Relaxed point defects in SiB3N4 (R-3m)

Each is one defect in a periodic cell, named by the atoms that it adds and removes. Nearby atoms may have rearranged, and its site needn't be the most stable one. Unless it was free, the lattice is the bulk crystal's, which may come from another functional.

One Si vacancy (B36N48Si11, charge +2), loosely relaxed in r2SCAN+rVV10:
95
Lattice="5.1635 -8.9434 0 -2.5817 -7.4528 6.7688 -7.7452 -1.4906 -6.7688" pbc="T T T"
Si -5.16 -5.96 -5.526
N -5.197 -4.352 -5.053
N -5.175 -8.939 -4.996
B -3.864 -8.27 -4.953
N -3.787 -6.793 -5.043
N -7.748 -4.484 -5.006
B -6.515 -3.681 -4.959
N -3.91 -11.203 -4.777
N -2.6 -8.866 -4.809
N -6.403 -2.287 -4.802
B -5.146 -13.403 -1.861
B -6.437 -11.169 -1.852
B -7.739 -8.928 -1.895
B 2.584 -8.934 -1.868
B -9.019 -6.707 -1.905
B -3.881 -2.24 -1.854
B -1.282 -2.238 -1.873
N -3.938 -12.629 -1.818
N -1.22 -12.631 -1.796
B -3.877 -11.18 -1.825
B -1.281 -11.185 -1.826
N -5.163 -10.507 -1.8
N 0.005 -10.51 -1.822
B -2.579 -8.932 -1.782
N -3.801 -8.153 -1.751
B -6.464 -6.713 -1.77
B -3.858 -6.712 -1.765
N -7.749 -6.051 -1.759
B -5.163 -4.455 -1.807
N -3.936 -3.685 -1.822
N -2.574 -1.485 -1.838
N -2.579 -10.432 -1.739
N -6.535 -8.158 -1.733
N -1.354 -8.153 -1.732
N 1.381 -8.158 -1.683
B -1.297 -6.712 -1.735
B 1.304 -6.717 -1.69
N -5.163 -5.961 -1.734
N -2.575 -6.037 -1.737
N 0.011 -5.956 -1.65
B -0.002 -4.456 -1.698
N -1.212 -3.668 -1.695
Si -2.584 -13.407 -1.171
Si -5.161 -8.951 -1.147
Si -0.001 -8.971 -1.141
Si -2.601 -4.457 -1.141
Si -2.597 -13.435 1.177
Si 0.015 -8.965 1.205
Si -5.188 -8.945 1.199
Si -2.586 -4.444 1.204
N -5.183 -11.936 1.739
N -2.586 -16.394 1.809
B -1.3 -15.64 1.842
N -3.958 -14.237 1.801
N -1.224 -14.197 1.813
B -5.161 -13.453 1.78
B -0.011 -13.415 1.826
N -2.592 -11.858 1.811
N 0.01 -11.916 1.776
N 2.617 -11.804 1.807
B -6.485 -11.158 1.779
B -3.877 -11.196 1.816
B -1.305 -11.194 1.827
B 1.332 -11.154 1.83
B 3.927 -11.128 1.848
N -6.568 -9.722 1.807
N -3.823 -9.739 1.844
N 1.413 -9.718 1.807
N -5.171 -7.372 1.844
N -0.001 -7.382 1.817
B 1.287 -6.712 1.799
N -1.227 -5.255 1.818
N 1.212 -5.263 1.761
B -0.004 -4.473 1.796
B -3.898 -15.715 1.863
N -1.355 -9.739 1.859
B -7.819 -8.926 1.863
B 2.656 -8.921 1.852
B -3.944 -6.663 1.947
B -1.229 -6.673 1.925
N -3.938 -5.239 1.862
B -2.59 -9.03 1.951
N -2.586 -7.455 2.204
Si -2.582 -7.452 4.153
N -1.205 -6.657 4.648
N 1.211 -15.6 4.673
N -2.578 -9.037 4.668
B 1.297 -14.165 4.902
N 2.587 -13.417 4.917
N 1.366 -11.135 4.924
B -1.293 -9.68 4.9
N -0.001 -8.937 4.924
N 0.016 -13.51 5.1
N -1.367 -11.117 5.095
Si 0.035 -11.903 5.568

One Si vacancy (B36N48Si11, charge -2), loosely relaxed in r2SCAN+rVV10:
95
Lattice="5.1635 -8.9434 0 -2.5817 -7.4528 6.7688 -7.7452 -1.4906 -6.7688" pbc="T T T"
N -2.583 -8.906 -5.62
Si -5.153 -5.956 -5.608
N -6.423 -2.257 -5.622
B -3.815 -8.247 -5.279
B -6.467 -3.651 -5.276
N -3.791 -6.783 -5.023
N -5.187 -4.364 -5.021
N -1.229 -12.638 -1.872
B -3.898 -11.192 -1.861
B -1.274 -11.189 -1.869
B -2.581 -8.926 -1.884
N -3.811 -8.156 -1.871
N -1.352 -8.156 -1.861
B -3.862 -6.708 -1.874
B -1.292 -6.705 -1.862
N -2.577 -6.029 -1.852
B -5.16 -4.456 -1.859
B -5.173 -13.423 -1.765
N -3.949 -12.635 -1.824
B -6.466 -11.18 -1.762
N -5.173 -10.514 -1.82
N 0.004 -10.516 -1.811
N -2.584 -10.434 -1.825
N -6.565 -8.167 -1.751
B -6.493 -6.73 -1.796
B 1.325 -6.724 -1.778
N -7.775 -6.075 -1.756
N -5.169 -5.963 -1.797
N 0.007 -5.956 -1.77
B 0.002 -4.43 -1.777
N -3.938 -3.68 -1.8
B -3.86 -2.228 -1.761
N 1.395 -8.165 -1.739
N -1.21 -3.648 -1.736
N -5.167 -14.914 -1.565
N -7.755 -10.43 -1.563
N -2.572 -1.484 -1.556
B -7.82 -8.92 -1.505
B 2.653 -8.914 -1.501
B -9.055 -6.783 -1.506
B -1.23 -2.184 -1.497
Si -2.584 -13.419 -1.206
Si -5.164 -8.94 -1.197
Si -0.002 -8.941 -1.186
N -9.005 -8.179 -1.17
Si -2.576 -4.47 -1.172
Si -2.586 -13.414 1.146
N 3.845 -9.705 1.147
Si -5.162 -8.946 1.153
Si 0.001 -8.946 1.168
Si -2.579 -4.466 1.179
N -2.589 -16.402 1.53
B -3.932 -15.702 1.474
B 3.893 -11.101 1.485
B -7.819 -8.971 1.475
B 2.66 -8.965 1.481
N 2.591 -7.456 1.542
N 0.003 -2.972 1.545
B -1.302 -15.656 1.733
N -3.954 -14.238 1.709
N -5.17 -11.929 1.745
N 2.614 -11.812 1.732
N -6.56 -9.72 1.707
N 1.402 -9.716 1.721
B 1.302 -6.706 1.742
B 0.01 -4.464 1.746
N -1.223 -14.204 1.773
B -5.165 -13.454 1.754
B -0.002 -13.427 1.829
N -2.586 -11.854 1.825
N 0.009 -11.92 1.768
B -6.489 -11.161 1.755
B -3.871 -11.179 1.834
B -1.3 -11.177 1.844
B 1.333 -11.153 1.767
N -3.812 -9.729 1.829
N -1.352 -9.729 1.839
N -2.58 -7.451 1.794
N -5.167 -7.37 1.778
N 0.009 -7.372 1.79
B -3.889 -6.696 1.838
B -1.266 -6.694 1.833
N -1.214 -5.251 1.799
N 1.228 -5.255 1.776
N -3.935 -5.247 1.843
B -2.582 -8.96 1.853
N 0.023 -13.519 5.005
N -1.371 -11.103 5.005
N 1.355 -11.14 4.982
B 1.302 -14.233 5.258
B -1.349 -9.639 5.26
N 1.258 -15.63 5.598
Si -0.01 -11.928 5.596
N -2.58 -8.978 5.601
Si -2.582 -7.449 6.757

One Si vacancy (B36N48Si11, charge -4), loosely relaxed in r2SCAN+rVV10:
95
Lattice="5.1635 -8.9434 0 -2.5817 -7.4528 6.7688 -7.7452 -1.4906 -6.7688" pbc="T T T"
Si -5.194 -5.978 -5.635
N -3.806 -6.779 -5.067
N -5.189 -4.377 -5.058
N -6.515 -6.744 -4.887
N -5.151 -8.952 -4.728
N -7.743 -4.455 -4.712
B -3.824 -8.199 -4.625
B -1.344 -8.202 -4.647
B -6.425 -3.683 -4.611
B -5.189 -1.536 -4.64
N -4.083 -11.297 -4.08
N -2.58 -8.707 -4.106
N -6.239 -2.353 -4.088
B -3.871 -11.175 -2.468
B -1.294 -11.171 -2.474
B -2.582 -8.947 -2.492
N -2.581 -10.428 -2.066
N -1.216 -12.651 -1.959
N -3.824 -8.14 -1.97
N -1.336 -8.135 -1.978
N -3.951 -12.655 -1.946
N -5.192 -10.505 -1.942
N 0.027 -10.498 -1.944
B -3.865 -6.727 -1.892
B -1.297 -6.723 -1.917
N -2.578 -6.028 -1.93
B -5.177 -4.45 -1.869
B 0.007 -4.445 -1.862
N -3.931 -3.682 -1.871
N -1.213 -3.673 -1.861
B -3.888 -2.222 -1.868
B -5.151 -13.403 -1.848
B -6.439 -11.172 -1.848
B 2.606 -8.92 -1.768
N 1.366 -8.154 -1.768
B -6.469 -6.714 -1.753
B 1.309 -6.718 -1.824
N 0.008 -5.947 -1.793
B -1.257 -2.211 -1.807
B -7.768 -8.92 -1.719
N -8.99 -8.169 -1.668
N -6.53 -8.156 -1.731
B -9.03 -6.736 -1.72
N -7.749 -6.047 -1.74
N -5.159 -5.958 -1.74
N -2.569 -1.485 -1.743
Si -2.579 -13.338 -1.278
Si -5.094 -8.975 -1.274
Si -0.065 -8.966 -1.283
Si -2.575 -4.479 -1.267
Si -2.59 -13.43 1.06
Si -5.174 -8.943 1.067
Si 0.012 -8.937 1.07
Si -2.544 -4.456 1.098
N -5.173 -11.932 1.631
N -3.952 -14.238 1.677
B -5.171 -13.454 1.698
B -0.003 -13.433 1.723
N -2.588 -11.859 1.744
N 0.005 -11.925 1.656
N 2.613 -11.817 1.696
B -6.488 -11.166 1.698
B -3.867 -11.179 1.724
B -1.308 -11.177 1.726
B 1.325 -11.157 1.707
N -6.559 -9.72 1.676
N -3.816 -9.732 1.75
N -1.352 -9.731 1.735
N 1.396 -9.715 1.683
B -2.584 -8.968 1.749
N -2.58 -7.453 1.693
B -3.891 -6.701 1.747
N -3.933 -5.25 1.706
N -1.233 -14.204 1.754
N -5.172 -7.383 1.766
N 0.009 -7.384 1.786
B -1.268 -6.7 1.788
N -1.219 -5.249 1.812
B -1.309 -15.661 1.866
B 1.305 -6.716 1.923
B 0.006 -4.455 1.939
N -2.597 -16.408 2.015
B 2.609 -8.988 2.143
B 3.851 -11.127 2.151
N 0.006 -13.498 4.915
N -1.359 -11.127 4.91
N 1.348 -11.145 4.922
N 1.246 -15.624 5.037
B 1.291 -14.196 4.984
B -1.319 -9.664 4.971
N -2.579 -8.99 5.019
N 2.575 -13.423 5.056
N -0.009 -8.941 5.054
Si -0.009 -11.928 5.545
Si -2.598 -7.466 5.96

One Si vacancy (B36N48Si11, charge +1, atomic moments summing to 2.1 μB), loosely relaxed in r2SCAN+rVV10:
95
Lattice="5.1635 -8.9434 0 -2.5817 -7.4528 6.7688 -7.7452 -1.4906 -6.7688" pbc="T T T"
Si -5.152 -5.957 -5.44
N -5.173 -8.945 -4.992
N -3.79 -6.79 -4.982
N -7.75 -4.48 -4.997
N -5.191 -4.36 -4.989
B -6.51 -3.661 -4.957
N -3.903 -11.197 -4.871
N -2.585 -8.905 -4.886
B -3.846 -8.28 -4.95
N -6.424 -2.257 -4.895
B -7.737 -8.924 -1.892
B 2.583 -8.932 -1.873
B -9.018 -6.705 -1.898
B -3.882 -2.238 -1.861
B -1.282 -2.235 -1.877
B -5.143 -13.401 -1.847
N -3.934 -12.627 -1.813
N -1.22 -12.629 -1.798
B -6.434 -11.165 -1.842
B -3.874 -11.177 -1.832
B -1.278 -11.183 -1.835
N -5.161 -10.503 -1.805
N 0.006 -10.508 -1.828
B -2.576 -8.929 -1.792
N -3.8 -8.151 -1.754
B -6.464 -6.711 -1.766
B -3.856 -6.71 -1.769
B -5.162 -4.452 -1.809
N -3.935 -3.683 -1.827
N -2.573 -1.483 -1.842
N -2.577 -10.43 -1.743
N -6.533 -8.155 -1.735
N -1.352 -8.151 -1.738
N 1.38 -8.158 -1.692
B -1.297 -6.711 -1.742
B 1.304 -6.718 -1.692
N -7.749 -6.048 -1.748
N -5.162 -5.959 -1.732
N -2.574 -6.034 -1.741
N 0.012 -5.953 -1.652
B -0.003 -4.452 -1.698
N -1.212 -3.666 -1.706
Si -2.58 -13.402 -1.154
Si 0 -8.969 -1.134
Si -5.159 -8.948 -1.137
Si -2.599 -4.453 -1.138
Si -2.6 -13.433 1.184
Si -5.19 -8.953 1.193
Si 0.02 -8.974 1.201
Si -2.591 -4.436 1.21
N -2.582 -16.396 1.779
B -3.906 -15.72 1.821
B -1.306 -15.647 1.828
N -3.958 -14.238 1.784
N -1.228 -14.201 1.816
B -5.157 -13.454 1.803
B -0.016 -13.42 1.827
N -5.178 -11.937 1.763
N -2.592 -11.86 1.832
N 0.002 -11.924 1.782
N 2.603 -11.816 1.835
B -6.48 -11.158 1.806
B -3.877 -11.197 1.831
B -1.308 -11.195 1.832
B 1.324 -11.159 1.844
B 3.91 -11.119 1.844
N -6.561 -9.725 1.801
N -3.823 -9.74 1.845
N 1.393 -9.724 1.834
B -7.821 -8.938 1.825
B 2.651 -8.943 1.845
N -5.172 -7.377 1.831
N -0.003 -7.386 1.809
B 1.293 -6.72 1.801
N -1.23 -5.255 1.812
N 1.206 -5.267 1.771
B -0.007 -4.464 1.801
N -1.357 -9.741 1.853
B -2.59 -9.034 1.938
B -3.949 -6.666 1.932
B -1.226 -6.672 1.912
N -3.943 -5.245 1.852
N -2.587 -7.457 2.197
Si -2.58 -7.449 4.145
N -1.206 -6.655 4.647
N 1.213 -15.597 4.667
N -2.576 -9.033 4.666
B 1.299 -14.164 4.91
N 2.588 -13.415 4.93
B -1.293 -9.675 4.911
N 0.001 -8.934 4.934
N 1.369 -11.131 4.961
N 0.018 -13.51 5.113
N -1.367 -11.112 5.112
Si 0.03 -11.905 5.573

One Si vacancy (B36N48Si11, charge -3, atomic moments summing to 0.5 μB), loosely relaxed in r2SCAN+rVV10:
95
Lattice="5.1635 -8.9434 0 -2.5817 -7.4528 6.7688 -7.7452 -1.4906 -6.7688" pbc="T T T"
Si -5.191 -5.977 -5.629
N -3.805 -6.776 -5.061
N -5.185 -4.381 -5.049
N -6.514 -6.745 -4.891
N -5.152 -8.954 -4.75
B -1.34 -8.199 -4.669
N -7.745 -4.458 -4.73
B -5.182 -1.534 -4.663
B -3.829 -8.195 -4.636
B -6.424 -3.691 -4.619
N -2.579 -8.722 -4.15
N -4.078 -11.293 -4.126
N -6.249 -2.345 -4.132
B -3.87 -11.173 -2.501
B -1.292 -11.169 -2.509
B -2.58 -8.948 -2.528
N -2.582 -10.43 -2.105
N -3.949 -12.656 -1.978
N -1.213 -12.651 -1.998
N -5.192 -10.502 -1.973
N 0.028 -10.497 -1.975
N -3.821 -8.137 -2.01
N -1.337 -8.131 -2.015
B -5.15 -13.392 -1.855
B -6.429 -11.175 -1.855
B -3.864 -6.724 -1.911
B -1.296 -6.721 -1.927
N -2.577 -6.029 -1.936
B -5.175 -4.449 -1.885
N -3.929 -3.683 -1.867
B -3.896 -2.228 -1.868
B 1.305 -6.719 -1.796
N 0.012 -5.945 -1.778
B 0.005 -4.447 -1.834
N -1.217 -3.676 -1.815
B -1.279 -2.231 -1.761
B -7.735 -8.925 -1.688
B 2.577 -8.928 -1.723
N -6.519 -8.157 -1.699
N 1.358 -8.156 -1.729
B -9.018 -6.704 -1.689
B -6.463 -6.711 -1.735
N -7.745 -6.036 -1.709
N -5.162 -5.958 -1.745
N -2.571 -1.484 -1.714
N -8.967 -8.155 -1.634
Si -2.573 -13.313 -1.286
Si -5.068 -8.981 -1.282
Si -0.091 -8.975 -1.287
Si -2.588 -4.493 -1.243
Si -2.589 -13.415 1.062
Si -5.16 -8.948 1.07
Si 0 -8.942 1.073
Si -2.555 -4.467 1.114
N -5.171 -11.93 1.637
N -3.952 -14.237 1.658
N -1.237 -14.207 1.742
B -5.169 -13.451 1.697
B -0.009 -13.436 1.732
N 0 -11.928 1.666
N 2.606 -11.824 1.697
B -6.484 -11.168 1.699
B -3.867 -11.178 1.746
B 1.317 -11.164 1.707
N -6.556 -9.721 1.657
N 1.39 -9.721 1.67
N -2.581 -7.453 1.711
N -3.938 -5.252 1.737
B -1.31 -15.663 1.846
N -2.589 -11.858 1.769
B -1.31 -11.177 1.751
N -3.815 -9.731 1.78
N -1.352 -9.731 1.768
B -2.583 -8.968 1.771
N -5.172 -7.384 1.759
N 0.007 -7.385 1.781
B -3.895 -6.702 1.754
B -1.268 -6.7 1.792
N -1.223 -5.25 1.824
B 1.302 -6.717 1.91
B 0.006 -4.461 1.934
N -2.599 -16.408 1.985
B 3.847 -11.139 2.139
B 2.598 -8.987 2.122
N 0.005 -13.495 4.947
N -1.356 -11.127 4.937
N 1.347 -11.144 4.923
B 1.287 -14.166 5.021
B -1.296 -9.681 5.006
N 1.226 -15.611 5.091
N 2.579 -13.419 5.073
N -2.579 -9.011 5.071
N -0.006 -8.938 5.07
Si -0.002 -11.922 5.574
Si -2.587 -7.456 5.741

One B vacancy (B35N48Si12, charge +1, atomic moments summing to 1.3 μB), loosely relaxed in r2SCAN+rVV10:
95
Lattice="5.1635 -8.9434 0 -2.5817 -7.4528 6.7688 -7.7452 -1.4906 -6.7688" pbc="T T T"
Si -5.282 -5.893 -5.688
Si -2.414 -10.15 -5.525
N -3.832 -11.064 -5.008
N -5.142 -8.9 -5.008
N -2.443 -8.405 -4.999
B -3.916 -8.065 -4.974
N -3.958 -6.659 -5.009
N -7.732 -4.414 -5.002
N -5.187 -4.353 -5.004
B -6.446 -3.654 -4.942
N -6.337 -2.194 -4.906
B -7.755 -8.917 -1.853
B -9.044 -6.701 -1.897
N -7.763 -6.03 -1.901
B -0.034 -4.431 -1.857
B -5.19 -13.387 -1.826
B -6.462 -11.168 -1.847
B -3.904 -11.173 -1.784
N -5.183 -10.499 -1.828
N -0.033 -10.506 -1.757
B -2.598 -8.912 -1.805
B 2.556 -8.917 -1.77
N -6.534 -8.149 -1.817
N -3.825 -8.143 -1.84
N -1.381 -8.142 -1.777
N 1.334 -8.144 -1.794
B -6.48 -6.708 -1.843
B -3.882 -6.698 -1.827
B -1.325 -6.7 -1.823
B 1.273 -6.7 -1.843
N -2.605 -6.022 -1.825
N -0.026 -5.941 -1.793
N -3.975 -3.675 -1.774
N -1.251 -3.656 -1.804
B -3.916 -2.231 -1.769
N -3.967 -12.618 -1.747
B -1.313 -11.177 -1.71
N -2.608 -10.419 -1.715
N -5.189 -5.952 -1.74
B -5.195 -4.449 -1.727
B -1.308 -2.212 -1.733
N -2.612 -1.472 -1.702
N -1.257 -12.624 -1.607
Si -5.175 -8.933 -1.18
Si -2.601 -4.459 -1.17
Si -2.644 -13.471 -1.141
Si -0.022 -8.926 -1.143
Si -2.709 -13.734 1.246
Si -5.095 -8.999 1.164
Si 0.008 -8.971 1.203
Si -2.565 -4.442 1.181
N -7.425 -7.627 1.488
N -5.147 -12.012 1.749
B -1.129 -15.719 1.797
N -4.269 -14.589 1.773
N -1.21 -14.29 1.841
B -5.282 -13.48 1.788
B 0.016 -13.473 1.836
N -2.609 -12.053 1.77
N 0.031 -11.977 1.769
N 2.644 -11.779 1.773
B -3.833 -11.286 1.783
B -1.303 -11.312 1.797
B -6.443 -11.238 1.811
B 1.339 -11.162 1.813
B 3.924 -11.066 1.783
N -6.43 -9.81 1.829
N -3.751 -9.834 1.768
N -1.34 -9.846 1.792
N 1.411 -9.711 1.803
B -7.627 -9.026 1.798
B -2.538 -9.043 1.804
B 2.63 -8.908 1.794
N -2.516 -7.51 1.77
N -5.03 -7.438 1.837
N 0.022 -7.391 1.847
B -3.785 -6.732 1.829
B -1.249 -6.713 1.84
B 1.275 -6.677 1.826
N -3.907 -5.279 1.814
N -1.229 -5.254 1.83
N 1.181 -5.233 1.79
B -0.026 -4.454 1.835
B 1.253 -14.148 4.937
N -0.027 -13.479 4.909
N -1.398 -11.105 4.87
N 1.337 -11.122 4.92
N -1.239 -6.653 4.877
N 1.196 -15.592 5.015
N 2.561 -13.401 4.971
B -1.331 -9.663 4.973
N -0.022 -8.924 4.991
N -2.606 -8.992 5.134
Si -0.048 -11.897 5.502
Si -2.569 -7.371 5.621

One B vacancy (B35N48Si12, charge -1), loosely relaxed in r2SCAN+rVV10:
95
Lattice="5.1635 -8.9434 0 -2.5817 -7.4528 6.7688 -7.7452 -1.4906 -6.7688" pbc="T T T"
Si -5.254 -5.886 -5.658
Si -2.382 -10.094 -5.555
N -3.828 -11.051 -5.03
N -5.158 -8.898 -5.003
N -2.493 -8.41 -4.959
N -7.73 -4.402 -5.033
N -5.19 -4.344 -4.991
B -6.439 -3.619 -4.97
N -6.322 -2.178 -4.972
B -3.909 -8.063 -4.933
N -3.975 -6.649 -4.929
N -7.759 -6.028 -1.961
B -7.757 -8.91 -1.89
N -6.528 -8.154 -1.87
B -9.034 -6.706 -1.941
B -6.485 -6.71 -1.88
B -5.182 -13.389 -1.822
B -6.459 -11.17 -1.827
N -5.182 -10.503 -1.774
N -0.031 -10.513 -1.756
B -2.604 -8.918 -1.769
B 2.565 -8.913 -1.778
N -3.83 -8.149 -1.762
N -1.382 -8.146 -1.758
N 1.337 -8.146 -1.785
B -3.883 -6.706 -1.792
B -1.327 -6.706 -1.814
B 1.278 -6.704 -1.836
N -2.604 -6.026 -1.796
N -0.024 -5.943 -1.783
B -0.029 -4.433 -1.844
N -3.972 -3.679 -1.773
N -1.246 -3.656 -1.798
B -3.913 -2.234 -1.781
N -3.96 -12.625 -1.729
B -3.902 -11.18 -1.748
B -1.311 -11.191 -1.704
N -2.605 -10.424 -1.687
N -5.188 -5.956 -1.736
B -5.198 -4.452 -1.728
B -1.297 -2.206 -1.736
N -2.607 -1.473 -1.706
N -1.259 -12.636 -1.603
Si -2.599 -4.456 -1.163
Si -2.642 -13.503 -1.11
Si -5.205 -8.926 -1.131
Si -0.018 -8.934 -1.145
Si -2.736 -13.814 1.229
Si -5.136 -8.982 1.204
Si 0.009 -8.977 1.191
Si -2.569 -4.442 1.183
N -7.473 -7.583 1.418
N -2.614 -12.071 1.742
N -3.753 -9.835 1.722
B -7.597 -8.959 1.729
B -6.317 -6.829 1.725
N -4.287 -14.541 1.814
N -1.198 -14.309 1.792
B -5.279 -13.482 1.841
B 0.003 -13.495 1.811
N -5.156 -12.003 1.783
N 0.03 -11.986 1.75
N 2.644 -11.777 1.767
B -3.838 -11.294 1.768
B -1.319 -11.329 1.766
B 1.333 -11.166 1.808
B 3.926 -11.047 1.761
N -1.341 -9.852 1.774
N 1.405 -9.713 1.803
B -2.545 -9.046 1.778
B 2.632 -8.901 1.788
N -2.506 -7.51 1.761
N 0.023 -7.391 1.824
B -1.247 -6.714 1.822
B 1.279 -6.675 1.81
N -3.899 -5.28 1.82
N -1.226 -5.251 1.81
N 1.179 -5.227 1.757
B -0.023 -4.442 1.807
B -6.439 -11.222 1.861
N -6.425 -9.808 1.911
N -5.01 -7.443 1.892
B -3.787 -6.741 1.851
N -1.242 -6.659 4.82
B 1.256 -14.152 4.931
N -0.026 -13.475 4.923
N -1.39 -11.11 4.899
N 1.337 -11.127 4.923
N 1.205 -15.592 5.009
N 2.566 -13.404 4.954
B -1.33 -9.662 4.977
N -0.019 -8.924 4.988
N -2.6 -8.984 5.128
Si -0.036 -11.899 5.537
Si -2.55 -7.357 5.645

One B vacancy (B35N48Si12, charge -3), loosely relaxed in r2SCAN+rVV10:
95
Lattice="5.1635 -8.9434 0 -2.5817 -7.4528 6.7688 -7.7452 -1.4906 -6.7688" pbc="T T T"
Si -5.106 -6.019 -5.625
Si -2.512 -10.231 -5.216
N -5.183 -8.969 -5.025
N -6.497 -6.77 -4.995
N -7.714 -4.488 -5.038
N -5.138 -4.426 -5.039
B -6.408 -3.721 -4.981
N -3.765 -6.791 -4.915
N -6.324 -2.284 -4.927
B -2.569 -5.964 -4.676
B -3.91 -8.227 -4.648
N -2.828 -8.999 -4.121
B -1.325 -6.688 -2.6
B -2.608 -8.92 -2.54
N -1.377 -8.133 -2.165
N -2.644 -5.983 -2.094
N -3.852 -8.109 -2.019
B 1.275 -6.667 -1.953
N 0.012 -5.898 -2.021
N -2.608 -10.457 -1.91
B -3.884 -6.685 -1.938
B -0.005 -4.423 -1.907
N -1.235 -3.629 -1.854
B -3.884 -11.178 -1.834
B -6.457 -11.15 -1.792
N -5.179 -10.492 -1.849
N -0.047 -10.504 -1.762
N -6.552 -8.132 -1.814
N 1.332 -8.118 -1.845
B -6.497 -6.686 -1.76
B -5.184 -13.372 -1.747
N -3.967 -12.623 -1.66
B -1.341 -11.187 -1.726
N -7.764 -10.394 -1.658
B -7.772 -8.89 -1.733
B 2.546 -8.892 -1.719
N -9.008 -8.139 -1.699
B -9.043 -6.696 -1.732
N -7.776 -6.012 -1.74
N -5.203 -5.933 -1.681
N -3.984 -3.659 -1.683
B -3.93 -2.214 -1.711
B -5.215 -4.436 -1.614
B -1.299 -2.188 -1.643
N -2.615 -1.454 -1.635
N -1.277 -12.627 -1.439
Si -5.119 -8.887 -1.268
Si -0.14 -8.843 -1.35
Si -2.569 -4.528 -1.287
Si -2.683 -13.464 -0.92
Si -0.008 -8.936 1.023
Si -5.127 -8.948 1.092
Si -2.542 -4.526 1.07
N -2.389 -16.51 1.507
Si -2.72 -13.606 1.495
N 1.369 -9.762 1.609
B -1.215 -15.752 1.734
N -5.144 -11.958 1.719
N 0.03 -11.97 1.677
N -2.545 -11.891 1.725
N 2.613 -11.873 1.66
B -6.424 -11.213 1.734
B -3.824 -11.212 1.737
B -1.275 -11.225 1.71
B 1.322 -11.209 1.671
B 3.891 -11.184 1.721
N -6.448 -9.804 1.703
N -3.756 -9.767 1.678
N -1.319 -9.772 1.706
N 3.827 -9.751 1.74
B -7.639 -8.966 1.7
B -2.538 -9 1.718
B 2.591 -8.991 1.727
N -2.522 -7.484 1.715
N -3.9 -5.285 1.737
N -1.185 -14.271 1.819
B 0.014 -13.479 1.764
N -5.052 -7.427 1.827
N 0.019 -7.407 1.776
B -3.82 -6.734 1.788
B -1.243 -6.724 1.784
B 1.284 -6.729 1.778
N -1.194 -5.274 1.786
B 0.031 -4.497 1.791
N -3.938 -13.981 2.591
N -0.004 -13.458 4.868
B 1.255 -14.147 5.005
N -1.375 -11.077 5.014
N 1.337 -11.108 4.958
N 1.197 -15.581 5.147
N 2.558 -13.392 5.083
B -1.331 -9.634 5.146
N -2.608 -8.963 5.356
Si -0.016 -11.92 5.567
Si -2.593 -7.321 5.899

One B vacancy (B35N48Si12, charge +2, atomic moments summing to 0.7 μB), loosely relaxed in r2SCAN+rVV10:
95
Lattice="5.1635 -8.9434 0 -2.5817 -7.4528 6.7688 -7.7452 -1.4906 -6.7688" pbc="T T T"
Si -5.286 -5.887 -5.707
Si -2.403 -10.139 -5.483
N -3.951 -6.661 -5.056
N -3.824 -11.063 -5.017
N -5.135 -8.902 -5.019
N -2.427 -8.396 -4.992
B -3.918 -8.063 -4.998
N -7.722 -4.414 -5.002
N -5.18 -4.356 -5.004
B -6.437 -3.656 -4.942
N -6.325 -2.193 -4.908
B -6.469 -11.166 -1.85
N -3.829 -8.141 -1.852
B -9.055 -6.693 -1.876
N -7.771 -6.032 -1.875
B -0.038 -4.428 -1.86
B -5.2 -13.385 -1.818
B -3.911 -11.169 -1.783
N -5.19 -10.498 -1.839
B -7.757 -8.919 -1.839
B -2.602 -8.91 -1.807
B 2.542 -8.915 -1.764
N -6.542 -8.147 -1.803
N -1.386 -8.139 -1.777
N 1.324 -8.141 -1.792
B -6.483 -6.707 -1.826
B -3.89 -6.696 -1.832
B -1.328 -6.698 -1.829
B 1.265 -6.696 -1.845
N -2.612 -6.022 -1.838
N -0.033 -5.937 -1.799
N -3.986 -3.672 -1.764
N -1.256 -3.651 -1.795
B -3.924 -2.227 -1.755
N -3.978 -12.614 -1.735
B -1.32 -11.171 -1.695
N -0.041 -10.504 -1.741
N -2.616 -10.416 -1.714
N -5.195 -5.951 -1.734
B -5.201 -4.45 -1.715
B -1.321 -2.209 -1.72
N -2.621 -1.469 -1.691
N -1.262 -12.621 -1.588
Si -2.652 -13.462 -1.152
Si -5.176 -8.934 -1.192
Si -2.608 -4.462 -1.188
Si -0.03 -8.921 -1.141
Si -5.077 -9.006 1.161
Si 0.015 -8.968 1.212
Si -2.555 -4.448 1.192
Si -2.707 -13.743 1.276
N -7.421 -7.626 1.484
N -5.14 -12.016 1.741
B -1.119 -15.728 1.795
N -4.268 -14.606 1.791
N -1.204 -14.297 1.844
B -5.282 -13.478 1.771
B 0.022 -13.478 1.83
N -2.602 -12.059 1.773
N 0.041 -11.984 1.761
N 2.654 -11.778 1.752
B -3.827 -11.291 1.781
B -1.291 -11.318 1.794
B -6.437 -11.241 1.802
B 1.345 -11.165 1.799
B 3.935 -11.071 1.77
N -1.332 -9.853 1.788
N -6.419 -9.814 1.811
N -3.738 -9.841 1.767
N 1.42 -9.715 1.792
B -7.613 -9.026 1.791
B -2.529 -9.047 1.803
B 2.633 -8.907 1.783
N -2.507 -7.514 1.771
N -5.02 -7.445 1.827
B -3.777 -6.74 1.821
B -1.242 -6.717 1.844
B 1.281 -6.677 1.828
N -3.901 -5.285 1.805
N -1.22 -5.257 1.832
N 1.19 -5.234 1.794
B -0.018 -4.455 1.837
N 0.03 -7.392 1.86
B 1.241 -14.139 4.94
N -0.037 -13.473 4.903
N -1.405 -11.101 4.858
N 1.328 -11.12 4.919
N -1.242 -6.646 4.902
N 1.182 -15.585 5.021
N 2.551 -13.398 4.982
B -1.334 -9.663 4.975
N -0.029 -8.922 4.994
N -2.614 -8.993 5.149
Si -0.06 -11.893 5.497
Si -2.587 -7.372 5.59
